Relaxed point defects in AlSiTe (R-3m)

Each is one defect in a periodic cell, named by the atoms that it adds and removes. Nearby atoms may have rearranged, and its site needn't be the most stable one. Unless it was free, the lattice is the bulk crystal's, which may come from another functional.

One Al vacancy (Al15Si16Te16, charge +1), loosely relaxed in r2SCAN+rVV10:
47
Lattice="1.9967 -10.3751 0 -9.9834 -3.4584 0 0 -4.6111 -11.7828" pbc="T T T"
Si -8.143 -13.737 -11.676
Si -6.065 -17.268 -11.509
Si -4.055 -13.778 -11.531
Si -0.056 -13.76 -11.453
Si -6.089 -10.361 -11.427
Si -2.089 -10.37 -11.377
Si -4.054 -6.883 -11.398
Si -0.051 -6.852 -11.363
Al -8.138 -13.742 -9.182
Al -4.038 -13.773 -9.083
Al -8.076 -6.925 -9.061
Al -0.046 -13.797 -9.011
Al -6.062 -10.37 -8.969
Al -4.046 -6.901 -8.951
Al -2.057 -10.372 -8.94
Al -0.048 -6.895 -8.924
Te -6.105 -14.922 -7.938
Te -4.062 -4.554 -7.751
Te -8.04 -11.548 -7.683
Te -4.061 -11.529 -7.688
Te -0.014 -11.499 -7.729
Te -2.059 -8.06 -7.665
Te -6.08 -8.038 -7.724
Te -0.069 -4.569 -7.691
Te -7.941 -6.931 -4.241
Te 0.061 -6.916 -4.199
Te -7.887 -13.913 -4.075
Te -5.897 -10.411 -4.058
Te -3.869 -6.937 -4.079
Te -3.755 -13.881 -3.998
Te -1.821 -10.547 -4.006
Al -8.01 -11.521 -2.914
Al -1.808 -8.118 -2.902
Al -6.009 -8.019 -2.928
Al -7.842 -4.739 -2.892
Te -1.231 -3.885 -2.936
Al -3.904 -11.565 -2.778
Al 0.207 -11.629 -2.657
Al -3.798 -4.718 -2.655
Si -8.057 -11.486 -0.456
Si -6.065 -8.015 -0.465
Si -2.039 -8.024 -0.435
Si -8.05 -4.599 -0.423
Si -0.252 -4.469 -0.446
Si -4.047 -11.499 -0.34
Si -4.081 -4.596 -0.227
Si -2.047 -1.096 -0.228

One Al vacancy (Al15Si16Te16, charge -1), loosely relaxed in r2SCAN+rVV10:
47
Lattice="1.9967 -10.3751 0 -9.9834 -3.4584 0 0 -4.6111 -11.7828" pbc="T T T"
Si 0.007 -7.109 -11.695
Si -5.981 -10.415 -11.476
Si -3.992 -6.964 -11.451
Si -5.927 -17.401 -11.391
Si -7.939 -13.917 -11.396
Si -4.058 -13.922 -11.374
Si 0.004 -13.909 -11.415
Si -2.046 -10.465 -11.406
Al 0.006 -7.086 -9.22
Al -7.98 -13.887 -8.971
Al -0.017 -13.909 -8.997
Al -5.985 -10.405 -9.037
Al -2.004 -10.43 -8.982
Al -7.934 -6.996 -8.969
Al -4.002 -6.965 -9.013
Al -4.054 -13.919 -8.947
Te 0.01 -4.787 -7.851
Te -8.001 -11.553 -7.751
Te -1.956 -8.101 -7.751
Te -4.013 -11.582 -7.707
Te 0.002 -11.593 -7.703
Te -5.946 -8.144 -7.655
Te -4.007 -4.676 -7.688
Te -6.029 -15.082 -7.632
Te -1.964 -3.349 -4.162
Te -3.974 -13.678 -4.119
Te -6.057 -10.271 -4.08
Te -1.968 -10.13 -4.069
Te -8 -6.777 -4.146
Te -3.95 -6.821 -4.086
Te -8.064 -13.619 -4.044
Te -0.006 -6.175 -2.961
Al -0.034 -11.519 -2.889
Al -6.059 -7.902 -2.879
Al -7.977 -4.528 -2.919
Al -3.909 -4.459 -2.903
Al -3.986 -11.38 -2.848
Al -2.016 -7.889 -2.65
Al -7.991 -11.378 -2.644
Si -0.003 -4.923 -0.479
Si -7.977 -4.675 -0.473
Si -3.997 -11.573 -0.407
Si -5.992 -8.109 -0.425
Si -3.99 -4.643 -0.448
Si -2.003 -1.214 -0.446
Si -2.065 -8.168 -0.266
Si -7.92 -11.62 -0.247

One Al vacancy (Al15Si16Te16, charge -3), loosely relaxed in r2SCAN+rVV10:
47
Lattice="1.9967 -10.3751 0 -9.9834 -3.4584 0 0 -4.6111 -11.7828" pbc="T T T"
Si -1.941 -10.353 -11.469
Si 0.01 -6.973 -11.455
Si -5.996 -17.287 -11.392
Si -8.032 -13.807 -11.442
Si -3.999 -13.83 -11.398
Si 0.005 -13.844 -11.419
Si -5.982 -10.374 -11.425
Si -3.979 -6.927 -11.429
Al -1.988 -10.382 -9.064
Al -7.966 -13.852 -9.035
Al -4.007 -13.851 -8.969
Al 0.024 -13.849 -8.993
Al -5.98 -10.391 -9.001
Al -7.993 -6.913 -8.96
Al -3.981 -6.93 -9.003
Al 0.005 -6.914 -9.048
Te -7.983 -11.542 -7.724
Te -3.978 -11.537 -7.691
Te 0.007 -11.533 -7.727
Te -5.971 -8.085 -7.693
Te -1.976 -8.088 -7.722
Te -3.974 -4.628 -7.694
Te 0.012 -4.625 -7.662
Te -5.984 -14.998 -7.635
Te -8.002 -13.817 -4.035
Te -4.016 -13.812 -4.04
Te -2.018 -10.356 -4.043
Te -6.028 -10.35 -4.024
Te -8.078 -6.929 -3.97
Te -4.006 -6.907 -4.037
Te -0.031 -6.823 -3.969
Te -1.949 -3.479 -4.05
Al -0.012 -11.615 -2.832
Al -8.093 -11.491 -2.798
Al -4.012 -11.507 -2.784
Al -6.07 -7.989 -2.802
Al -1.943 -8.028 -2.796
Al -7.995 -4.669 -2.797
Al -3.92 -4.55 -2.835
Si 0.017 -4.613 -0.643
Si -7.988 -11.515 -0.359
Si -6.002 -8.075 -0.364
Si -2 -8.067 -0.354
Si -7.995 -4.605 -0.355
Si -3.981 -4.623 -0.392
Si -1.981 -1.16 -0.387
Si -3.998 -11.525 -0.347

One Al vacancy (Al15Si16Te16, charge -2, atomic moments summing to 0.4 μB), loosely relaxed in r2SCAN+rVV10:
47
Lattice="1.9967 -10.3751 0 -9.9834 -3.4584 0 0 -4.6111 -11.7828" pbc="T T T"
Si -5.99 -10.398 -11.459
Si -2.003 -10.412 -11.465
Si 0.004 -6.995 -11.521
Si -5.957 -17.35 -11.373
Si -7.982 -13.866 -11.446
Si -4.03 -13.877 -11.382
Si 0.007 -13.874 -11.413
Si -3.983 -6.947 -11.446
Al 0.006 -6.955 -9.088
Al -7.986 -13.856 -9.021
Al -4.03 -13.885 -8.959
Al 0.011 -13.884 -8.986
Al -5.982 -10.393 -9.021
Al -1.988 -10.39 -9.041
Al -3.992 -6.947 -9.009
Al -7.958 -6.957 -8.943
Te -3.983 -11.553 -7.713
Te 0 -11.555 -7.725
Te -7.987 -11.546 -7.727
Te -5.948 -8.118 -7.658
Te -1.969 -8.092 -7.723
Te -3.995 -4.654 -7.686
Te 0.017 -4.674 -7.691
Te -6.016 -15.023 -7.645
Te -8.034 -13.75 -4.068
Te -4.015 -13.746 -4.081
Te -6.042 -10.32 -4.05
Te -1.999 -10.259 -4.084
Te -8.044 -6.87 -4.113
Te -3.96 -6.881 -4.057
Te -1.955 -3.422 -4.125
Te 0 -6.46 -3.38
Al -0.029 -11.579 -2.87
Al -6.074 -7.943 -2.864
Al -7.995 -4.631 -2.874
Al -3.919 -4.509 -2.89
Al -3.997 -11.449 -2.82
Al -8.04 -11.481 -2.734
Al -1.957 -7.996 -2.737
Si 0 -4.725 -0.491
Si -3.998 -11.551 -0.37
Si -5.992 -8.093 -0.412
Si -7.991 -4.632 -0.419
Si -3.999 -4.633 -0.437
Si -1.995 -1.177 -0.418
Si -7.94 -11.581 -0.312
Si -2.04 -8.129 -0.319

One Si vacancy (Al16Si15Te16, charge -2), loosely relaxed in r2SCAN+rVV10:
47
Lattice="1.9967 -10.3751 0 -9.9834 -3.4584 0 0 -4.6111 -11.7828" pbc="T T T"
Si -1.994 -10.37 -11.688
Si -0.002 -6.951 -11.715
Si -8.011 -13.815 -11.65
Si -0.012 -13.794 -11.457
Si -6.036 -10.387 -11.457
Si -3.989 -6.923 -11.489
Si -5.923 -17.299 -11.395
Si -3.97 -13.893 -11.389
Al -1.964 -10.374 -9.257
Al 0.014 -6.954 -9.275
Al -8.015 -13.814 -9.216
Al -4 -6.924 -9.051
Al -3.985 -13.892 -8.977
Al -0.002 -13.84 -9.042
Al -6.012 -10.37 -9.037
Al -7.945 -6.916 -8.982
Te -1.946 -8.097 -7.874
Te -8.027 -11.544 -7.816
Te -3.939 -11.51 -7.839
Te 0.002 -11.502 -7.832
Te 0.012 -4.689 -7.822
Te -6.061 -14.961 -7.745
Te -5.958 -8.084 -7.671
Te -3.958 -4.644 -7.681
Te -3.985 -13.809 -4.205
Te -1.995 -10.356 -4.208
Te -3.983 -6.892 -4.154
Te -8.005 -13.807 -4.145
Te -6.029 -10.342 -4.101
Te -8.173 -7.007 -3.605
Te -1.785 -3.559 -3.639
Te 0 -6.649 -3.501
Al -3.994 -11.506 -2.889
Al -7.98 -11.566 -2.759
Al -0.031 -11.503 -2.835
Al -2.018 -8.104 -2.811
Al -5.943 -8.02 -2.79
Al -7.955 -4.56 -2.839
Al -4.012 -4.576 -2.838
Al -0.01 -4.641 -1.111
Si -3.979 -11.536 -0.435
Si -5.923 -8.109 -0.363
Si -2.064 -8.107 -0.389
Si -4.068 -4.642 -0.415
Si -7.989 -4.549 -0.413
Si -2.005 -1.083 -0.412
Si -7.912 -11.563 -0.337

One Si vacancy (Al16Si15Te16, charge -4), loosely relaxed in r2SCAN+rVV10:
47
Lattice="1.9967 -10.3751 0 -9.9834 -3.4584 0 0 -4.6111 -11.7828" pbc="T T T"
Si -8.995 -11.241 -11.674
Si -2.011 -10.37 -11.705
Si -8.085 -13.689 -11.58
Si -4.105 -13.886 -11.45
Si -0.141 -13.714 -11.47
Si -4.185 -6.923 -11.472
Si -6.014 -17.384 -11.42
Si -5.949 -10.381 -11.403
Al -0.567 -6.67 -10.207
Al -1.928 -10.401 -9.297
Al -0.043 -13.775 -9.078
Al -8 -13.696 -9.148
Al -4.126 -6.981 -9.058
Al -4.052 -13.895 -9.02
Al -6.101 -10.437 -8.971
Al -7.939 -6.962 -9.015
Te -1.883 -8.018 -8.196
Te -0.045 -4.843 -8.172
Te -3.904 -11.508 -7.879
Te 0.009 -11.48 -7.809
Te -4.001 -4.653 -7.765
Te -6.071 -15.026 -7.745
Te -7.973 -11.576 -7.638
Te -6.007 -8.135 -7.611
Te -3.927 -13.797 -4.221
Te -3.929 -6.908 -4.153
Te -6.008 -10.368 -4.062
Te -7.973 -6.921 -4.089
Te -1.85 -10.457 -3.952
Te -7.986 -13.854 -3.928
Te -1.739 -3.572 -3.568
Te 0.054 -6.697 -3.505
Al -3.989 -11.54 -2.844
Al -2.004 -8.105 -2.771
Al -5.989 -7.991 -2.838
Al -7.845 -4.667 -2.848
Al -3.991 -4.591 -2.799
Al -7.924 -11.573 -2.605
Al 0.12 -11.61 -2.453
Al -0.123 -4.847 -1.311
Si -4.151 -11.556 -0.428
Si -2.188 -8.067 -0.386
Si -6.02 -8.034 -0.395
Si -7.838 -4.645 -0.428
Si -4.047 -4.609 -0.375
Si -7.992 -11.554 -0.196
Si -2.171 -1.071 -0.051

One Si vacancy (Al16Si15Te16, charge -3, atomic moments summing to 0.3 μB), loosely relaxed in r2SCAN+rVV10:
47
Lattice="1.9967 -10.3751 0 -9.9834 -3.4584 0 0 -4.6111 -11.7828" pbc="T T T"
Si -9.185 -11.214 -11.77
Si -2.03 -10.394 -11.683
Si -8.064 -13.652 -11.549
Si -0.125 -13.698 -11.457
Si -4.158 -6.911 -11.458
Si -6.018 -17.399 -11.425
Si -4.087 -13.912 -11.434
Si -5.934 -10.39 -11.392
Al -0.586 -6.701 -10.093
Al -1.929 -10.406 -9.269
Al -0.036 -13.765 -9.057
Al -7.998 -13.699 -9.11
Al -4.046 -13.9 -9.005
Al -6.09 -10.434 -8.956
Al -7.945 -6.971 -9.016
Al -4.125 -6.973 -9.041
Te -1.904 -8.034 -8.137
Te -0.044 -4.842 -8.138
Te -3.909 -11.519 -7.863
Te 0.011 -11.473 -7.781
Te -3.993 -4.646 -7.754
Te -6.071 -15.031 -7.745
Te -8.002 -11.551 -7.656
Te -6.012 -8.125 -7.611
Te -3.915 -13.79 -4.239
Te -3.917 -6.909 -4.158
Te -5.984 -10.357 -4.096
Te -7.984 -6.935 -4.091
Te -7.978 -13.845 -3.931
Te -1.825 -10.464 -3.948
Te -1.745 -3.566 -3.568
Te 0.055 -6.68 -3.514
Al -3.978 -11.535 -2.86
Al -5.982 -7.99 -2.855
Al -7.831 -4.669 -2.891
Al -1.999 -8.112 -2.778
Al -4.002 -4.596 -2.812
Al -7.898 -11.544 -2.654
Al 0.143 -11.602 -2.444
Al -0.23 -4.849 -1.384
Si -7.843 -4.695 -0.467
Si -4.131 -11.574 -0.442
Si -5.975 -8.052 -0.405
Si -2.181 -8.092 -0.39
Si -4.047 -4.609 -0.386
Si -7.981 -11.505 -0.243
Si -2.118 -1.068 -0.034

One Te vacancy (Al16Si16Te15, charge +2), relaxed in r2SCAN+rVV10:
47
Lattice="1.9967 -10.3751 0 -9.9834 -3.4584 0 0 -4.6111 -11.7828" pbc="T T T"
Si -6.014 -17.321 -11.505
Si 0.044 -13.858 -11.52
Si 0.005 -6.85 -11.505
Si -7.968 -13.825 -11.393
Si -4.001 -13.846 -11.357
Si -5.974 -10.385 -11.415
Si -2.005 -10.365 -11.359
Si -3.997 -6.932 -11.41
Al -0.329 -13.669 -9.155
Al -0.001 -7.27 -9.14
Al -7.663 -6.766 -9.135
Al -7.98 -13.872 -8.963
Al -5.987 -10.401 -8.984
Al -3.975 -6.933 -8.975
Al -4.013 -13.849 -8.912
Al -2.029 -10.389 -8.918
Te -8.004 -11.522 -7.651
Te -6.03 -15.073 -7.6
Te 0.021 -11.591 -7.641
Te -4.013 -11.548 -7.61
Te -6.006 -8.099 -7.641
Te -1.966 -8.032 -7.613
Te -3.941 -4.641 -7.63
Te -7.992 -13.815 -4.117
Te -3.978 -13.811 -4.106
Te -5.993 -10.355 -4.104
Te -2.017 -10.339 -4.083
Te -8.001 -6.935 -4.089
Te -4.001 -6.904 -4.074
Te -1.985 -3.466 -4.103
Te -0.024 -6.88 -4.04
Al -0.007 -11.526 -2.857
Al -7.975 -4.607 -2.86
Al -7.981 -11.511 -2.835
Al -4.003 -11.517 -2.81
Al -5.988 -8.066 -2.793
Al -2.01 -8.054 -2.766
Al -3.984 -4.597 -2.803
Al -0.004 -4.578 -2.757
Si -7.976 -11.497 -0.396
Si -3.988 -11.523 -0.353
Si -5.977 -8.075 -0.353
Si -7.948 -4.626 -0.42
Si -3.989 -4.615 -0.363
Si -2.027 -1.167 -0.416
Si -2.014 -8.061 -0.311
Si -0.001 -4.607 -0.302

One Te vacancy (Al16Si16Te15, charge -2), loosely relaxed in r2SCAN+rVV10:
47
Lattice="1.9967 -10.3751 0 -9.9834 -3.4584 0 0 -4.6111 -11.7828" pbc="T T T"
Si -5.974 -17.306 -11.413
Si -7.999 -13.82 -11.38
Si -4.004 -13.83 -11.401
Si -0.036 -13.84 -11.429
Si -2.001 -10.351 -11.387
Si -6.016 -10.348 -11.402
Si -3.985 -6.889 -11.405
Si -0.006 -6.775 -11.334
Al 0.213 -14.307 -9.012
Al -4.031 -13.978 -8.961
Al -8.134 -7.469 -9.001
Al -3.928 -6.974 -8.951
Al 0.044 -5.964 -8.971
Al -7.985 -13.861 -8.937
Al -6.014 -10.435 -8.949
Al -1.902 -10.399 -8.944
Te -6.055 -15.284 -7.806
Te 0.064 -11.779 -7.81
Te -1.787 -7.96 -7.804
Te -3.968 -11.608 -7.738
Te -8.037 -11.52 -7.739
Te -5.89 -8.152 -7.658
Te -4.009 -4.674 -7.676
Te -2.024 -10.314 -4.164
Te -8.01 -13.791 -4.136
Te -3.992 -13.796 -4.139
Te -6.018 -10.358 -4.073
Te -8.023 -6.924 -4.108
Te -4.031 -6.881 -4.103
Te -2 -3.462 -4.105
Te -0.019 -6.844 -4.004
Al -0.038 -11.498 -2.856
Al -7.993 -4.587 -2.855
Al -3.983 -11.501 -2.806
Al -6.009 -8.049 -2.782
Al -2.037 -8.043 -2.786
Al -4.011 -4.582 -2.788
Al -8.001 -11.526 -2.75
Al -0.014 -4.532 -2.69
Si -3.995 -11.516 -0.373
Si -2.02 -8.045 -0.36
Si -7.998 -4.588 -0.44
Si -2.012 -1.131 -0.441
Si -7.999 -11.528 -0.333
Si -6.005 -8.051 -0.346
Si -4.006 -4.588 -0.347
Si -0.007 -4.509 -0.251

One Te vacancy (Al16Si16Te15, charge -1, atomic moments summing to 0.3 μB), relaxed in r2SCAN+rVV10:
47
Lattice="1.9967 -10.3751 0 -9.9834 -3.4584 0 0 -4.6111 -11.7828" pbc="T T T"
Si -5.988 -17.322 -11.417
Si 0 -13.86 -11.42
Si -7.993 -13.827 -11.392
Si -3.997 -13.845 -11.387
Si -6.003 -10.362 -11.423
Si -1.994 -10.366 -11.379
Si -3.988 -6.909 -11.414
Si 0.001 -6.817 -11.367
Al 0.249 -14.204 -8.993
Al -8.012 -13.817 -8.956
Al -6.006 -10.404 -8.979
Al -8.219 -7.317 -8.996
Al -3.99 -6.957 -8.968
Al 0.033 -6.144 -8.977
Al -4 -13.944 -8.949
Al -1.921 -10.391 -8.941
Te -6.068 -15.197 -7.772
Te 0.071 -11.733 -7.763
Te -8.078 -11.435 -7.765
Te -1.856 -7.944 -7.783
Te -3.99 -11.576 -7.716
Te -5.998 -8.112 -7.687
Te -3.95 -4.665 -7.679
Te -7.999 -13.8 -4.136
Te -3.976 -13.81 -4.13
Te -6.008 -10.365 -4.088
Te -2.022 -10.336 -4.121
Te -8.007 -6.934 -4.108
Te -4.005 -6.909 -4.082
Te -1.989 -3.468 -4.112
Te -0.015 -6.865 -4.011
Al -0.016 -11.516 -2.855
Al -7.982 -4.6 -2.865
Al -7.988 -11.526 -2.774
Al -3.998 -11.519 -2.798
Al -5.998 -8.064 -2.783
Al -2.012 -8.062 -2.759
Al -3.991 -4.599 -2.795
Al -0.004 -4.55 -2.714
Si -7.988 -11.531 -0.35
Si -4.002 -11.532 -0.358
Si -7.991 -4.603 -0.444
Si -3.993 -4.605 -0.355
Si -2.005 -1.151 -0.433
Si -5.993 -8.067 -0.347
Si -2.003 -8.066 -0.327
Si -0.004 -4.541 -0.274

One interstitial Al atom (Al17Si16Te16, charge -1), relaxed in r2SCAN+rVV10:
49
Lattice="1.9967 -10.3751 0 -9.9834 -3.4584 0 0 -4.6111 -11.7828" pbc="T T T"
Si -1.973 -10.434 -11.492
Si -5.987 -17.341 -11.412
Si -7.976 -13.866 -11.401
Si -3.991 -13.878 -11.35
Si -0.001 -13.885 -11.397
Si -5.99 -10.441 -11.37
Si -3.978 -6.956 -11.363
Si 0.003 -6.968 -11.35
Al -2.163 -11.956 -9.405
Al -0.759 -9.558 -9.399
Al -8.184 -13.72 -8.954
Al -8.07 -6.938 -8.981
Al -4.004 -13.876 -8.874
Al -0.258 -13.813 -8.949
Al -5.991 -10.446 -8.922
Al -3.996 -6.99 -8.916
Al -0.018 -6.981 -8.876
Te -6.114 -15.002 -7.75
Te -6.053 -8.105 -7.703
Te -0.105 -4.594 -7.746
Te -4.068 -11.551 -7.537
Te -0.088 -11.551 -7.475
Te -7.96 -11.489 -7.532
Te -2.056 -8.087 -7.54
Te -4.076 -4.756 -7.529
Te -4.006 -13.868 -4.051
Te -5.987 -10.408 -4.057
Te -2.005 -10.426 -4.101
Te 0.002 -6.95 -4.107
Te -7.969 -6.936 -4.143
Te -4.003 -6.933 -4.127
Te -2.013 -3.487 -4.109
Te -7.986 -13.864 -4.042
Al -3.979 -11.557 -2.757
Al -0.008 -11.57 -2.778
Al -7.999 -11.544 -2.765
Al -5.988 -8.084 -2.793
Al -2.015 -8.106 -2.838
Al -7.983 -4.678 -2.764
Al -3.985 -4.654 -2.775
Al 0.012 -4.624 -2.846
Si -2.004 -8.163 -0.395
Si -5.98 -8.117 -0.361
Si 0.036 -4.63 -0.397
Si -7.993 -11.565 -0.342
Si -3.986 -11.575 -0.327
Si -7.983 -4.664 -0.332
Si -4.008 -4.647 -0.321
Si -1.988 -1.203 -0.346

One interstitial Al atom (Al17Si16Te16, charge -3), loosely relaxed in r2SCAN+rVV10:
49
Lattice="1.9967 -10.3751 0 -9.9834 -3.4584 0 0 -4.6111 -11.7828" pbc="T T T"
Si -4.08 -13.978 -11.413
Si 0.094 -13.998 -11.411
Si -7.945 -13.883 -11.379
Si -5.987 -10.407 -11.376
Si -1.985 -10.237 -11.358
Si -6.028 -17.366 -11.292
Si 0.061 -6.987 -11.259
Si -4.006 -6.916 -11.334
Al -1.998 -12.641 -10.951
Al -3.861 -13.802 -9.023
Al -0.155 -13.826 -9.015
Al -7.9 -13.881 -8.938
Al -6.022 -10.415 -8.947
Al -1.998 -10.393 -8.946
Al -8.081 -6.919 -8.857
Al -4.007 -6.911 -8.908
Al 0.007 -6.896 -8.838
Te -4.027 -11.54 -7.667
Te 0.052 -11.541 -7.703
Te -6.021 -8.107 -7.656
Te -5.949 -14.995 -7.576
Te -7.967 -11.582 -7.597
Te -2.014 -8.052 -7.601
Te -4.024 -4.643 -7.558
Te -0.062 -4.611 -7.541
Te -1.965 -10.415 -4.726
Te -4.029 -6.772 -4.129
Te 0.063 -6.761 -4.078
Te -8.057 -13.77 -3.985
Te -5.911 -10.31 -4.037
Te -7.997 -6.796 -3.995
Te -4.01 -13.632 -3.876
Te -2.038 -3.257 -3.88
Al -1.995 -8.23 -3.245
Al -7.952 -11.45 -2.773
Al -5.953 -8.01 -2.8
Al -3.654 -11.02 -2.653
Al -8.008 -4.484 -2.692
Al -4.011 -4.517 -2.727
Al -0.034 -4.489 -2.707
Al -0.317 -11.045 -2.625
Si -1.992 -9.508 -1.285
Si -5.984 -8.091 -0.368
Si -7.972 -11.577 -0.339
Si -4.056 -11.64 -0.311
Si -8.012 -4.643 -0.259
Si -4.012 -4.591 -0.291
Si 0.051 -4.608 -0.271
Si -1.929 -1.296 -0.29

One interstitial Al atom (Al17Si16Te16, charge -2, atomic moments summing to 0.3 μB), loosely relaxed in r2SCAN+rVV10:
49
Lattice="1.9967 -10.3751 0 -9.9834 -3.4584 0 0 -4.6111 -11.7828" pbc="T T T"
Si -4.066 -13.955 -11.423
Si -7.94 -13.857 -11.363
Si -5.997 -10.385 -11.361
Si -1.991 -10.198 -11.367
Si -4.013 -6.887 -11.359
Si 0.109 -13.959 -11.318
Al -1.969 -12.612 -11.303
Si -6.029 -17.358 -11.245
Si 0.05 -6.943 -11.238
Al -3.976 -13.881 -9.004
Al -1.99 -10.373 -8.958
Al -7.908 -13.862 -8.928
Al 0.058 -13.915 -8.911
Al -6.023 -10.399 -8.933
Al -4 -6.91 -8.935
Al -8.063 -6.952 -8.814
Al 0.031 -6.91 -8.814
Te -4.005 -11.571 -7.719
Te 0.046 -11.554 -7.72
Te -7.95 -11.583 -7.564
Te -5.984 -8.101 -7.627
Te -2.016 -8.064 -7.611
Te -4 -4.613 -7.626
Te -5.964 -15.006 -7.55
Te -0.004 -4.658 -7.42
Te -1.969 -10.425 -4.742
Te -4.043 -6.749 -4.154
Te -8.057 -13.754 -3.985
Te -5.951 -10.291 -4.034
Te -8.001 -6.788 -3.971
Te 0.05 -6.762 -4.016
Te -4.018 -13.64 -3.901
Te -2.034 -3.256 -3.881
Al -2.035 -8.218 -3.271
Al -5.944 -7.991 -2.788
Al -7.956 -11.453 -2.727
Al -3.748 -11.108 -2.714
Al -0.283 -11.12 -2.674
Al -8.017 -4.472 -2.677
Al -4.018 -4.512 -2.726
Al -0.031 -4.473 -2.676
Si -2.077 -9.669 -1.424
Si -5.978 -8.069 -0.351
Si -7.96 -11.563 -0.286
Si -4.084 -11.628 -0.313
Si -4.028 -4.567 -0.292
Si -1.935 -1.234 -0.285
Si -8.016 -4.618 -0.244
Si 0.056 -4.569 -0.243

One interstitial Si atom (Al16Si17Te16, charge +2), loosely relaxed in r2SCAN+rVV10:
49
Lattice="1.9967 -10.3751 0 -9.9834 -3.4584 0 0 -4.6111 -11.7828" pbc="T T T"
Si -5.99 -17.296 -11.358
Si -3.999 -13.839 -11.415
Si 0.007 -13.841 -11.442
Si -2 -10.365 -11.406
Si 0.003 -6.917 -11.353
Si -7.963 -13.822 -11.346
Si -6.012 -10.367 -11.331
Si -3.996 -6.94 -11.334
Si -1.994 -12.697 -10.07
Al 0.024 -13.859 -8.882
Al -7.968 -13.824 -8.913
Al -4.002 -13.843 -8.857
Al -6.011 -10.381 -8.895
Al -2.002 -10.363 -8.858
Al -7.958 -6.932 -8.928
Al -4.01 -6.942 -8.899
Al 0.032 -6.942 -8.921
Te 0.028 -4.628 -7.652
Te -5.985 -15.012 -7.627
Te -7.978 -11.551 -7.589
Te -4.02 -11.519 -7.568
Te 0.037 -11.527 -7.6
Te -5.989 -8.088 -7.597
Te -1.977 -8.06 -7.624
Te -3.981 -4.651 -7.578
Te -4.057 -6.866 -4.151
Te -5.995 -10.37 -4.05
Te -1.995 -10.436 -4.135
Te 0.051 -6.879 -4.127
Te -7.994 -13.824 -4.049
Te -4.014 -13.821 -4.041
Te -8.008 -6.908 -4.049
Te -2.001 -3.448 -4.04
Al -2.011 -8.061 -3.107
Al -7.99 -11.529 -2.768
Al -3.993 -11.515 -2.773
Al 0.005 -11.515 -2.763
Al -5.995 -8.061 -2.784
Al -7.994 -4.61 -2.755
Al -4 -4.599 -2.772
Al -0.009 -4.611 -2.766
Si -2.007 -8.067 -0.643
Si -3.978 -11.561 -0.33
Si -7.967 -11.492 -0.324
Si -5.999 -8.024 -0.334
Si -7.995 -4.609 -0.324
Si -4.042 -4.622 -0.324
Si 0.035 -4.609 -0.324
Si -2.02 -1.191 -0.319

One interstitial Si atom (Al16Si17Te16, charge -2), relaxed in r2SCAN+rVV10:
49
Lattice="1.9967 -10.3751 0 -9.9834 -3.4584 0 0 -4.6111 -11.7828" pbc="T T T"
Si -5.881 -17.268 -11.49
Si -3.974 -13.854 -11.467
Si -1.987 -10.389 -11.484
Si 0.011 -7.007 -11.538
Si -7.972 -13.853 -11.403
Si -0.049 -13.779 -11.394
Si -3.99 -6.91 -11.418
Si -6.016 -10.391 -11.341
Al 0.048 -6.994 -9.127
Al -7.85 -6.904 -9.081
Al -7.97 -13.858 -8.965
Al -3.987 -13.914 -9.035
Al 0.1 -13.876 -8.971
Al -1.944 -10.364 -9.047
Al -3.988 -6.916 -8.977
Al -6.029 -10.382 -8.919
Si 0.165 -4.679 -8.752
Te -3.952 -11.567 -7.794
Te -1.949 -8.064 -7.754
Te -5.968 -15.03 -7.693
Te -7.999 -11.562 -7.651
Te 0.004 -11.534 -7.716
Te -3.981 -4.611 -7.725
Te -5.951 -8.081 -7.641
Te -0.518 -4.418 -6.394
Te -1.975 -10.337 -4.2
Te -4.019 -6.866 -4.156
Te -7.99 -13.856 -4.06
Te -4.022 -13.825 -4.131
Te 0.033 -6.991 -4.11
Te -7.956 -6.903 -4.08
Te -6.017 -10.352 -4.039
Te -2.124 -3.403 -3.762
Al -3.939 -11.496 -2.892
Al -2.028 -8.053 -2.864
Al 0.023 -4.672 -2.867
Al -5.967 -8.023 -2.767
Al -7.97 -4.615 -2.773
Al -8.009 -11.565 -2.716
Al -0.044 -11.396 -2.698
Al -4.133 -4.649 -2.708
Si -3.932 -11.513 -0.486
Si -2.022 -8.061 -0.457
Si 0.028 -4.685 -0.468
Si -7.975 -4.614 -0.356
Si -7.967 -11.554 -0.301
Si -5.98 -8.071 -0.337
Si -4.038 -4.628 -0.3
Si -1.988 -1.112 -0.298

One interstitial Si atom (Al16Si17Te16, charge -4), loosely relaxed in r2SCAN+rVV10:
49
Lattice="1.9967 -10.3751 0 -9.9834 -3.4584 0 0 -4.6111 -11.7828" pbc="T T T"
Si -5.97 -17.248 -11.474
Si -7.957 -13.828 -11.495
Si -5.983 -10.384 -11.522
Si -2.015 -10.384 -11.477
Si -4.015 -13.802 -11.351
Si 0.163 -13.741 -11.363
Si -3.992 -7.03 -11.426
Si -0.04 -6.879 -11.444
Si -1.976 -14.992 -10.26
Al -7.969 -13.892 -9.064
Al -5.936 -10.352 -9.087
Al -2.034 -10.327 -9.038
Al -8.043 -6.892 -9.033
Al -0.073 -6.857 -9.013
Al -0.313 -13.966 -8.874
Al -4.012 -6.551 -8.891
Al -3.653 -14.004 -8.85
Te -7.979 -11.522 -7.841
Te -0.025 -11.506 -7.764
Te -5.994 -8.04 -7.798
Te -5.95 -14.97 -7.743
Te -3.984 -11.538 -7.749
Te -2.039 -8.022 -7.72
Te -0.05 -4.583 -7.7
Te -4.024 -4.558 -6.82
Te -5.946 -10.323 -4.271
Te -3.94 -6.995 -4.15
Te -8.012 -6.86 -4.157
Te -8.017 -13.804 -4.11
Te -4.031 -13.809 -4.079
Te -0.004 -6.888 -4.074
Te -1.991 -10.383 -4.036
Te -1.961 -3.401 -4.019
Al -7.888 -11.465 -2.885
Al -6.001 -8.062 -2.877
Al -3.991 -4.665 -2.886
Al -8.015 -4.564 -2.787
Al 0.036 -4.582 -2.77
Al -4.06 -11.509 -2.744
Al -0.001 -11.481 -2.674
Al -1.99 -8.076 -2.693
Si -7.911 -11.466 -0.48
Si -6.005 -8.053 -0.469
Si -4.011 -4.67 -0.482
Si -8.017 -4.572 -0.362
Si -3.962 -11.504 -0.327
Si -1.964 -8.1 -0.265
Si -0.021 -4.593 -0.344
Si -2.07 -1.071 -0.261
